Relaxed structures: La2Cl5At

One point defect at a time was put into La2Cl5At: Cl vacancy (site 5 of 5); At vacancy; Cl-on-At antisite. The perfect cell has 32 atoms. Its lattice was held, and the atoms relaxed.

La2Cl5At (Pm), relaxed in HSE06 (doubtful: this method may have relaxed the cell to another structure than the given one):
{"group": "Pm", "cell": {"a": 7.657, "b": 4.288, "c": 8.21, "beta": 112.52}, "sites": [["At", "1a", 0.5805, 0, 0.5924], ["Cl", "1a", 0.4144, 0, 0.0623], ["Cl", "1a", 0.8917, 0, 0.337], ["Cl", "1b", 0.0472, 0.5, 0.7947], ["Cl", "1b", 0.2111, 0.5, 0.2498], ["Cl", "1b", 0.7357, 0.5, 0.9933], ["La", "1a", 0.0033, 0, 0.0051], ["La", "1b", 0.6186, 0.5, 0.2945]]}

A neutral Cl vacancy (site 5 of 5) in La2Cl5At (Pm), 32-atom cell, spin-polarized, relaxed in r2SCAN:
31
Lattice="0 -8.8306 0 4.0175 -4.4153 7.1538 -10.9319 0 7.0336" pbc="T T T"
Cl 0.776 -6.623 1.681
Cl 0.779 -2.208 1.711
Cl -1.835 -8.771 2.518
Cl -1.835 -4.475 2.518
At -5.249 -8.748 4.242
At -5.249 -4.498 4.242
At 2.054 -8.811 4.273
At 2.054 -4.435 4.273
Cl -2.492 -2.208 5.371
Cl 2.039 -11.038 7.039
Cl -5.43 -6.623 7.094
Cl 2.04 -6.623 7.146
Cl -5.488 -2.208 7.075
La -3.51 -8.836 7.167
La -3.51 -4.409 7.167
Cl -8.017 -8.83 7.512
Cl -0.561 -8.769 7.512
Cl -0.561 -4.477 7.512
Cl -8.017 -4.416 7.512
Cl -2.694 -11.038 8.881
Cl -2.649 -6.623 8.891
La 0.222 -11.038 9.234
La -7.212 -6.623 9.369
La -7.225 -2.208 9.385
La 0.312 -6.623 9.477
Cl -5.314 -8.837 9.67
Cl -5.314 -4.409 9.67
Cl -5.962 -11.038 12.374
Cl -5.955 -6.623 12.396
La -6.917 -8.827 14.132
La -6.917 -4.419 14.132

A neutral Cl vacancy (site 5 of 5) in La2Cl5At (Pm), 32-atom cell, spin-polarized, relaxed in PBEsol:
31
Lattice="0 -8.7119 0 3.9376 -4.356 6.9927 -10.7943 0 6.92" pbc="T T T"
Cl 0.766 -6.534 1.658
Cl 0.763 -2.178 1.688
Cl -1.794 -8.653 2.477
Cl -1.794 -4.415 2.477
At 2 -8.69 4.176
At -5.181 -8.634 4.173
At -5.181 -4.434 4.173
At 2 -4.378 4.176
Cl -2.49 -2.178 5.271
Cl 1.982 -10.89 6.868
Cl -5.366 -6.534 6.938
Cl -5.44 -2.178 6.93
Cl 1.98 -6.534 6.967
La -3.494 -8.74 7.051
La -3.494 -4.328 7.051
Cl -0.586 -8.657 7.339
Cl -0.586 -4.41 7.339
Cl -7.916 -8.71 7.372
Cl -7.916 -4.357 7.372
Cl -2.689 -10.89 8.742
Cl -2.627 -6.534 8.706
La 0.204 -10.89 9.048
La -7.122 -6.534 9.2
La -7.147 -2.178 9.224
La 0.291 -6.534 9.275
Cl -5.246 -8.719 9.494
Cl -5.246 -4.349 9.494
Cl -5.928 -10.89 12.113
Cl -5.921 -6.534 12.134
La -6.868 -8.709 13.866
La -6.868 -4.359 13.866

A neutral Cl vacancy (site 5 of 5) in La2Cl5At (Pm), 32-atom cell, spin-polarized, relaxed in HSE06 (doubtful: this method may have relaxed the cell to another structure than the given one):
31
Lattice="0 -8.5756 0 4.2769 -4.2878 7.7192 -11.0291 0 7.2476" pbc="T T T"
Cl 0.76 -6.432 1.851
Cl 0.759 -2.144 1.861
Cl -1.924 -8.55 2.419
Cl -1.924 -4.313 2.419
At -4.987 -8.526 4.409
At -4.987 -4.337 4.409
At 2.381 -8.567 4.539
At 2.381 -4.297 4.539
Cl -2.32 -2.144 6.155
Cl -5.367 -6.432 7.409
Cl -5.418 -2.144 7.421
Cl 2.248 -10.72 7.531
Cl 2.274 -6.432 7.582
La -3.41 -8.565 7.717
La -3.41 -4.298 7.717
Cl -8.071 -8.567 7.776
Cl -8.071 -4.297 7.776
Cl -0.433 -8.494 8.027
Cl -0.433 -4.369 8.027
Cl -2.566 -10.72 9.57
La -7.323 -6.432 9.579
Cl -2.571 -6.432 9.57
La -7.331 -2.144 9.584
La 0.364 -10.72 9.743
La 0.416 -6.432 9.864
Cl -5.384 -8.576 10.048
Cl -5.384 -4.287 10.048
Cl -5.707 -10.72 13.364
Cl -5.703 -6.432 13.38
La -6.748 -8.577 14.944
La -6.748 -4.286 14.944

A neutral At vacancy in La2Cl5At (Pm), 32-atom cell, spin-polarized, relaxed in r2SCAN:
31
Lattice="0 -8.8306 0 4.0175 -4.4153 7.1538 -10.9319 0 7.0336" pbc="T T T"
La 0.059 -4.415 0.206
Cl 0.804 -6.767 1.866
Cl 0.804 -2.064 1.866
Cl -1.869 -8.831 2.45
Cl -1.834 -4.415 2.59
At -5.412 -8.831 4.187
At -5.419 -4.415 4.188
At 2.105 -4.415 4.309
Cl -2.521 -6.635 5.263
Cl -2.521 -2.196 5.263
La -3.487 -8.831 7.022
Cl -5.457 -6.605 7.05
La -3.474 -4.415 7.021
Cl -5.457 -2.225 7.05
Cl 2.057 -10.923 7.087
Cl 2.057 -6.738 7.087
Cl -8.01 -8.831 7.458
Cl -0.521 -4.415 7.517
Cl -0.553 -8.831 7.557
Cl -8.039 -4.415 7.603
Cl -2.662 -11.052 8.757
Cl -2.662 -6.609 8.757
La -7.147 -10.959 9.409
La 0.253 -11.034 9.394
La -7.147 -6.702 9.409
La 0.253 -6.627 9.394
Cl -5.188 -8.831 9.589
Cl -5.274 -4.415 9.656
Cl -6.061 -10.877 12.415
Cl -6.061 -6.784 12.415
La -6.92 -4.415 14.15

A neutral At vacancy in La2Cl5At (Pm), 32-atom cell, spin-polarized, relaxed in PBEsol:
31
Lattice="0 -8.7119 0 3.9376 -4.356 6.9927 -10.7943 0 6.92" pbc="T T T"
La 0.04 -4.356 0.163
Cl 0.796 -6.658 1.829
Cl 0.796 -2.054 1.829
Cl -1.819 -8.712 2.418
Cl -1.794 -4.356 2.545
At -5.355 -8.712 4.117
At -5.356 -4.356 4.121
At 2.04 -4.356 4.201
Cl -2.511 -6.542 5.147
Cl -2.511 -2.17 5.147
Cl 1.992 -10.788 6.912
La -3.463 -8.712 6.901
Cl 1.992 -6.635 6.912
Cl -5.408 -6.519 6.913
La -3.446 -4.356 6.894
Cl -5.408 -2.192 6.913
La 3.92 -4.356 6.963
Cl -7.907 -8.712 7.383
Cl -0.567 -8.712 7.396
Cl -7.926 -4.356 7.444
Cl -0.539 -4.356 7.366
Cl -2.648 -10.901 8.605
Cl -2.648 -6.523 8.605
La 0.238 -10.884 9.208
La -7.066 -10.847 9.239
La -7.066 -6.576 9.239
La 0.238 -6.54 9.208
Cl -5.158 -8.712 9.437
Cl -5.204 -4.356 9.475
Cl -6.017 -10.764 12.142
Cl -6.017 -6.66 12.142

A neutral At vacancy in La2Cl5At (Pm), 32-atom cell, spin-polarized, relaxed in HSE06 (doubtful: this method may have relaxed the cell to another structure than the given one):
31
Lattice="0 -8.5756 0 4.2769 -4.2878 7.7192 -11.0291 0 7.2476" pbc="T T T"
La 0.054 -4.288 0.338
Cl 0.806 -6.596 2.015
Cl 0.806 -1.98 2.015
Cl -1.979 -8.576 2.431
Cl -1.94 -4.288 2.59
At -5.198 -8.576 4.308
At -5.208 -4.288 4.324
At 2.505 -4.288 4.558
Cl -2.306 -6.426 5.962
Cl -2.306 -2.15 5.962
Cl -5.368 -6.457 7.334
Cl -5.368 -2.119 7.334
La -3.338 -8.576 7.51
La -3.378 -4.288 7.546
Cl 2.287 -10.631 7.609
Cl -8.062 -8.576 7.598
Cl 2.287 -6.52 7.609
Cl -8.101 -4.288 7.846
Cl -0.397 -8.576 8.041
Cl -0.406 -4.288 8.029
Cl -2.592 -10.71 9.4
Cl -2.592 -6.442 9.4
La -7.251 -6.533 9.527
La -7.251 -2.043 9.527
La 0.362 -10.722 9.819
La 0.362 -6.43 9.819
Cl -5.304 -4.288 9.923
Cl -5.31 -8.576 10.011
Cl -5.817 -10.56 13.452
Cl -5.817 -6.591 13.452
La -6.736 -4.288 14.925

A neutral Cl-on-At antisite in La2Cl5At (Pm), 32-atom cell, relaxed in r2SCAN:
32
Lattice="0 -8.8306 0 4.0175 -4.4153 7.1538 -10.9319 0 7.0336" pbc="T T T"
Cl 0.766 -6.667 1.8
Cl 0.766 -2.163 1.8
Cl -1.876 -8.831 2.475
Cl -1.868 -4.415 2.532
At -5.43 -8.831 4.196
At -5.444 -4.415 4.196
At 2.068 -4.415 4.329
Cl -2.553 -6.624 5.277
Cl -2.553 -2.206 5.277
La -3.517 -8.831 7.036
La -3.51 -4.415 7.028
Cl 2.037 -10.951 7.064
Cl 2.037 -6.71 7.064
Cl -5.498 -6.614 7.09
Cl -5.498 -2.216 7.09
La 3.994 -4.415 7.164
Cl -0.545 -4.415 7.536
Cl -8.022 -8.831 7.591
Cl -0.583 -8.831 7.553
Cl -8.061 -4.415 7.609
Cl -2.689 -11.055 8.768
Cl -2.689 -6.606 8.768
La 0.242 -11.028 9.395
La 0.242 -6.633 9.395
La -7.209 -10.992 9.47
La -7.209 -6.669 9.47
Cl -5.219 -8.831 9.619
Cl -5.33 -4.415 9.658
Cl -8.257 -8.831 11.176
Cl -5.923 -11.052 12.446
Cl -5.923 -6.609 12.446
La -6.902 -8.831 14.14

A neutral Cl-on-At antisite in La2Cl5At (Pm), 32-atom cell, relaxed in PBEsol:
32
Lattice="0 -8.7119 0 3.9376 -4.356 6.9927 -10.7943 0 6.92" pbc="T T T"
Cl 0.756 -6.568 1.766
Cl 0.756 -2.143 1.766
Cl -1.834 -8.712 2.443
Cl -1.823 -4.356 2.484
At -5.37 -8.712 4.127
At -5.382 -4.356 4.128
At 2.015 -4.356 4.228
Cl -2.546 -6.533 5.158
Cl -2.546 -2.179 5.158
Cl 1.972 -10.815 6.896
La -3.49 -8.712 6.909
Cl 1.972 -6.609 6.896
Cl -5.447 -6.53 6.948
La -3.489 -4.356 6.907
Cl -5.447 -2.182 6.948
La 3.904 -4.356 7.008
Cl -0.592 -8.712 7.393
Cl -0.562 -4.356 7.379
Cl -7.93 -8.712 7.453
Cl -7.963 -4.356 7.464
Cl -2.671 -10.902 8.612
Cl -2.671 -6.522 8.612
La 0.223 -10.88 9.21
La 0.223 -6.544 9.21
La -7.126 -10.847 9.3
La -7.126 -6.577 9.3
Cl -5.158 -8.712 9.444
Cl -5.259 -4.356 9.473
Cl -8.169 -8.712 10.988
Cl -5.886 -10.913 12.185
Cl -5.886 -6.511 12.185
La -6.861 -8.712 13.859

A neutral Cl-on-At antisite in La2Cl5At (Pm), 32-atom cell, relaxed in HSE06 (doubtful: this method may have relaxed the cell to another structure than the given one):
32
Lattice="0 -8.5756 0 4.2769 -4.2878 7.7192 -11.0291 0 7.2476" pbc="T T T"
La -0.01 -8.576 0.023
La 0.032 -4.288 0.234
Cl 0.77 -6.506 1.999
Cl 0.77 -2.069 1.999
Cl -1.988 -8.576 2.432
Cl -1.976 -4.288 2.547
At -5.209 -8.576 4.32
At -5.233 -4.288 4.313
At 2.42 -4.288 4.619
Cl -2.343 -6.436 5.948
Cl -2.343 -2.14 5.948
Cl -5.41 -6.415 7.388
Cl -5.41 -2.16 7.388
La -3.399 -8.576 7.521
La -3.381 -4.288 7.505
Cl 2.274 -10.636 7.592
Cl 2.274 -6.515 7.592
Cl -8.061 -8.576 7.773
Cl -8.097 -4.288 7.921
Cl -0.443 -8.576 8.04
Cl -0.409 -4.288 8.01
Cl -2.608 -10.743 9.39
Cl -2.608 -6.408 9.39
La -7.284 -6.487 9.663
La -7.284 -2.088 9.663
La 0.344 -10.718 9.805
La 0.344 -6.433 9.805
Cl -5.247 -8.576 9.945
Cl -5.375 -4.288 10.032
Cl -8.226 -8.576 11.346
Cl -5.752 -10.646 13.48
Cl -5.752 -6.505 13.48
